Relaxed structures: Pnma CaTiO3(100) on F-43m LiAlGe(110)

2 cells of CaTiO3(100) on 3 of LiAlGe(110), with [010] along [1-1-2]; the film is strained by −3.9% and −4.3% in the plane and +3.1% along its normal. The learned potential PET-MAD placed the film on the substrate, for up to three pairs of terminations. DFT then relaxed up to 6 Å on each side of the interface, with the rest of the substrate held and the rest of the film rigid, and the same atoms of each slab alone.

The interface (33 Al, 28 Ca, 33 Ge, 33 Li, 84 O and 28 Ti atoms), relaxed in r2SCAN+rVV10:
239
Lattice="4.2082 5.9513 0 -8.4164 5.9513 0 0 0 56" pbc="T T F"
Li -4.209 5.789 7.019
Li -0.001 5.789 7.019
Li -4.209 11.741 7.019
Ge -6.313 7.388 7.24
Ge -2.105 7.388 7.24
Ge 2.103 7.388 7.24
Al -0.001 2.587 7.8
Al -4.209 8.538 7.8
Al 0 8.538 7.8
Ge -4.208 4.513 9.426
Ge 0.001 4.513 9.426
Al -6.312 6.014 9.385
Al -2.104 6.014 9.385
Al 2.105 6.014 9.385
Ge -4.208 10.464 9.426
Li -2.104 3.006 9.485
Li 2.104 3.006 9.485
Li -2.104 8.957 9.485
Al 0 2.965 11.542
Al -4.208 8.917 11.542
Al 0 8.917 11.542
Li -4.208 5.945 11.552
Li 0.001 5.945 11.552
Ge -6.312 7.429 11.57
Ge -2.104 7.429 11.57
Ge 2.104 7.429 11.57
Li -4.208 11.896 11.552
Li -2.104 2.976 13.652
Li 2.104 2.976 13.652
Ge -4.208 4.463 13.652
Ge 0 4.463 13.652
Al -6.312 5.951 13.652
Al -2.104 5.951 13.652
Al 2.104 5.951 13.652
Li -2.104 8.927 13.652
Ge -4.208 10.415 13.652
Li 0 0 15.757
Ge -2.104 1.488 15.757
Al -4.208 2.976 15.757
Al 0 2.976 15.757
Li -4.208 5.951 15.757
Li 0 5.951 15.757
Ge -6.312 7.439 15.757
Ge -2.104 7.439 15.757
Al -4.208 8.927 15.757
Li -2.104 2.976 17.861
Li 2.104 2.976 17.861
Ge -4.208 4.463 17.861
Ge 0 4.463 17.861
Al -6.312 5.951 17.861
Al -2.104 5.951 17.861
Al 2.104 5.951 17.861
Li -2.104 8.927 17.861
Ge -4.208 10.415 17.861
Li 0 0 19.965
Ge -2.104 1.488 19.965
Al -4.208 2.976 19.965
Al 0 2.976 19.965
Li -4.208 5.951 19.965
Li 0 5.951 19.965
Ge -6.312 7.439 19.965
Ge -2.104 7.439 19.965
Al -4.208 8.927 19.965
Li -2.104 2.976 22.069
Li 2.104 2.976 22.069
Ge -4.208 4.463 22.069
Ge 0 4.463 22.069
Al -6.312 5.951 22.069
Al -2.104 5.951 22.069
Al 2.104 5.951 22.069
Li -2.104 8.927 22.069
Ge -4.208 10.415 22.069
Ge -2.111 7.43 24.106
Li 0.001 0.034 24.152
Al -4.197 2.969 24.201
Al -0.017 2.964 24.166
Li -4.239 5.928 24.199
Li -0.001 5.946 24.152
Ge -6.304 7.44 24.227
Ge 2.089 7.426 24.186
Al -4.207 8.926 24.16
Al -2.138 5.924 26.143
Li -2.074 9.041 26.08
Ge -0.059 4.438 26.219
Ge -4.201 10.512 26.23
Li 2.039 3.041 26.291
Al 2.052 5.92 26.311
Li -2.152 2.91 26.353
Ge -4.2 4.465 26.395
Al -6.248 6.003 26.434
Al -4.192 8.669 27.881
Ge -2.129 7.495 28.029
Al -0.058 2.885 28.263
Al 0 8.625 28.369
Li -8.327 5.899 28.473
Ge 2.095 7.252 28.459
Li -0.194 5.705 28.586
Ge -6.264 7.571 28.601
Li -3.564 5.569 28.733
O 0.014 4.061 29.599
O -0.156 8.7 30.186
O -4.264 11.378 30.21
O -2.574 5.189 30.258
Ca 2.074 4.5 30.675
O -5.855 5.521 30.929
Ca -2.093 7.433 30.927
Ti -1.14 4.472 31.068
O -4.404 8.948 31.106
O -0.24 6.163 31.199
Ti 1.023 7.551 31.169
O -1.762 2.741 31.263
Ti -5.259 7.267 31.313
Ti -3.192 10.474 31.325
Ca -0.04 1.413 31.475
Ca -4.113 4.379 31.693
O 2.169 6.235 32.3
O 0.466 3.824 32.361
O -3.83 6.729 32.357
O -2.09 9.187 32.416
O -6.337 7.702 32.676
O -2.035 4.823 32.927
O 0.37 8.23 32.878
O -3.781 11.208 32.876
Ca 0.045 5.898 33.571
Ca -4.124 8.812 33.695
O -0.328 1.684 33.841
O -4.588 4.695 33.937
Ti 0.985 3.035 33.966
Ti 3.088 5.922 33.998
Ti -1.086 8.901 34.041
O 2.514 4.131 34.144
Ti -3.115 5.876 34.081
O -1.742 7.144 34.199
Ca -2.16 2.962 34.324
Ca -6.402 6.005 34.398
O -0.021 4.109 35.136
O 1.704 6.529 35.131
O -4.221 7.07 35.181
O -2.505 9.508 35.188
O -6.694 8.027 35.639
O -2.503 5.036 35.683
O -0.006 8.55 35.67
O -4.235 11.534 35.654
Ca 2.037 4.476 36.504
Ca -2.171 7.452 36.504
O -1.75 2.688 36.688
O -5.958 5.663 36.688
Ti -1.062 4.433 36.822
Ti -5.27 7.408 36.822
Ti 1.042 7.41 36.823
Ti -3.166 10.386 36.823
O -0.372 6.177 36.959
O -4.581 9.153 36.959
Ca 0.049 1.415 37.139
Ca -4.159 4.391 37.139
O 0.367 3.814 37.994
O 2.101 6.269 37.995
O -3.841 6.79 37.994
O -2.107 9.244 37.995
O -2.107 4.779 38.457
O -6.315 7.754 38.457
O 0.365 8.28 38.457
O -3.843 11.255 38.457
Ca 0.05 5.878 39.312
Ca -4.158 8.853 39.312
O -0.371 1.713 39.495
O -4.58 4.689 39.495
Ti 1.044 2.947 39.627
Ti -3.164 5.922 39.627
Ti 3.146 5.921 39.629
Ti -1.062 8.896 39.629
O 2.458 4.176 39.766
O -1.75 7.152 39.766
Ca -2.172 2.987 39.947
Ca -6.38 5.963 39.947
O -0.015 4.085 40.8
O 1.718 6.538 40.801
O -4.223 7.061 40.8
O -2.49 9.514 40.801
O -2.487 5.05 41.264
O -6.695 8.025 41.264
O -0.016 8.549 41.267
O -4.224 11.525 41.267
Ca 2.037 4.476 42.118
Ca -2.171 7.452 42.118
O -1.75 2.688 42.302
O -5.958 5.663 42.302
Ti -1.062 4.433 42.436
Ti -5.27 7.408 42.436
Ti 1.042 7.41 42.437
Ti -3.166 10.386 42.437
O -0.372 6.177 42.572
O -4.581 9.153 42.572
Ca 0.049 1.415 42.753
Ca -4.159 4.391 42.753
O 0.367 3.814 43.607
O 2.101 6.269 43.609
O -3.841 6.79 43.607
O -2.107 9.244 43.609
O -2.109 4.763 44.076
O -6.317 7.739 44.076
O 0.38 8.287 44.075
O -3.828 11.263 44.075
Ca 0.079 5.857 44.892
Ca -4.129 8.833 44.892
O -0.393 1.729 45.105
O -4.601 4.705 45.105
Ti 1.087 2.891 45.258
Ti -3.121 5.866 45.258
Ti 3.213 5.899 45.259
Ti -0.995 8.875 45.259
O 2.432 4.195 45.364
O -1.776 7.171 45.364
Ca -2.182 2.993 45.591
Ca -6.39 5.968 45.591
O -0.082 4.072 46.415
O 1.709 6.607 46.414
O -4.29 7.048 46.415
O -2.499 9.583 46.414
O -2.475 5.086 46.844
O -6.683 8.062 46.844
O -0.044 8.525 46.844
O -4.253 11.501 46.844
Ca 2.162 4.388 47.746
Ca -2.046 7.364 47.746
Ti -0.836 4.362 48.072
Ti 1.186 7.222 48.073
Ti -5.044 7.337 48.072
Ti -3.022 10.198 48.073
Ca 0.115 1.372 48.378
O -2.165 2.985 48.407
Ca -4.094 4.348 48.378
O -6.374 5.96 48.407
O -0.335 6.154 48.463
O -4.543 9.129 48.463
O 0.416 3.533 48.978
O 2.386 6.318 48.977
O -3.792 6.509 48.978
O -1.822 9.294 48.977

The strained slab of Pnma CaTiO3(100) alone (28 Ca, 84 O and 28 Ti atoms), relaxed in r2SCAN+rVV10:
140
Lattice="4.2082 5.9513 0 -8.4164 5.9513 0 0 0 32" pbc="T T F"
O -2.541 5.317 6.651
O -6.749 8.293 6.651
O -0.289 8.503 6.651
O -4.497 11.478 6.651
O -1.769 2.697 7.16
O -5.977 5.673 7.16
Ca 1.986 4.505 7.251
O 0.029 5.889 7.255
Ca -2.222 7.481 7.251
O -4.18 8.865 7.256
Ti -1.288 4.491 7.551
Ti -5.496 7.467 7.551
Ti 0.908 7.597 7.551
Ti -3.3 10.572 7.551
Ca -0.065 1.492 7.901
Ca -4.273 4.468 7.901
O 0.36 3.767 8.774
O 2.14 6.284 8.774
O -3.848 6.742 8.774
O -2.068 9.26 8.774
O -2.043 4.776 9.212
O -6.251 7.751 9.212
O 0.387 8.213 9.212
O -3.821 11.189 9.212
Ca 0.069 5.861 10.008
Ca -4.14 8.836 10.008
O -0.339 1.685 10.278
O -4.547 4.661 10.278
Ti 1.004 2.996 10.371
Ti 3.081 5.934 10.371
Ti -3.204 5.971 10.371
Ti -1.127 8.91 10.371
O 2.491 4.148 10.518
O -1.717 7.123 10.518
Ca -2.198 3 10.744
Ca -6.406 5.975 10.744
O -0.008 4.103 11.538
O 1.7 6.52 11.538
O -4.217 7.079 11.538
O -2.509 9.495 11.538
O -2.488 5.044 12.035
O -6.696 8.019 12.035
O -0.014 8.543 12.035
O -4.222 11.519 12.035
Ca 2.029 4.476 12.873
Ca -2.179 7.452 12.873
O -1.757 2.688 13.057
O -5.966 5.664 13.057
Ti -1.069 4.433 13.191
Ti -5.277 7.409 13.191
Ti 1.035 7.41 13.192
Ti -3.174 10.386 13.192
O -0.38 6.177 13.328
O -4.588 9.153 13.328
Ca 0.042 1.415 13.508
Ca -4.166 4.391 13.508
O 0.36 3.814 14.363
O 2.093 6.269 14.364
O -3.848 6.79 14.363
O -2.115 9.244 14.364
O -2.114 4.779 14.826
O -6.322 7.755 14.826
O 0.358 8.28 14.826
O -3.85 11.255 14.826
Ca 0.042 5.878 15.681
Ca -4.166 8.853 15.681
O -0.379 1.713 15.863
O -4.587 4.689 15.863
Ti 1.036 2.947 15.995
Ti -3.172 5.923 15.995
Ti 3.139 5.921 15.997
Ti -1.069 8.897 15.997
O 2.451 4.176 16.135
O -1.757 7.152 16.135
Ca -2.179 2.987 16.316
Ca -6.387 5.963 16.316
O -0.022 4.086 17.168
O 1.711 6.538 17.169
O -4.231 7.061 17.168
O -2.497 9.514 17.169
O -2.495 5.05 17.633
O -6.703 8.026 17.633
O -0.023 8.55 17.635
O -4.231 11.525 17.635
Ca 2.029 4.476 18.486
Ca -2.179 7.452 18.486
O -1.757 2.688 18.67
O -5.966 5.664 18.67
Ti -1.069 4.433 18.804
Ti -5.277 7.409 18.804
Ti 1.035 7.41 18.805
Ti -3.174 10.386 18.805
O -0.38 6.177 18.941
O -4.588 9.153 18.941
Ca 0.042 1.415 19.122
Ca -4.166 4.391 19.122
O 0.36 3.814 19.976
O 2.093 6.269 19.977
O -3.848 6.79 19.976
O -2.115 9.244 19.977
O -2.116 4.764 20.444
O -6.325 7.739 20.444
O 0.373 8.287 20.444
O -3.835 11.263 20.444
Ca 0.072 5.858 21.261
Ca -4.137 8.833 21.261
O -0.401 1.729 21.474
O -4.609 4.705 21.474
Ti 1.08 2.891 21.627
Ti -3.128 5.866 21.627
Ti 3.206 5.899 21.628
Ti -1.002 8.875 21.628
O 2.425 4.195 21.733
O -1.784 7.171 21.733
Ca -2.189 2.993 21.959
Ca -6.397 5.969 21.959
O -0.09 4.072 22.783
O 1.701 6.607 22.783
O -4.298 7.048 22.783
O -2.507 9.583 22.783
O -2.482 5.086 23.212
O -6.69 8.062 23.212
O -0.052 8.525 23.213
O -4.26 11.501 23.213
Ca 2.154 4.388 24.115
Ca -2.054 7.364 24.115
Ti -0.843 4.362 24.441
Ti 1.179 7.222 24.441
Ti -5.051 7.337 24.441
Ti -3.029 10.198 24.441
Ca 0.107 1.372 24.746
Ca -4.101 4.348 24.746
O -2.173 2.985 24.776
O -6.381 5.96 24.776
O -0.342 6.154 24.832
O -4.55 9.129 24.832
O 0.408 3.534 25.347
O 2.378 6.318 25.346
O -3.8 6.509 25.347
O -1.83 9.294 25.346
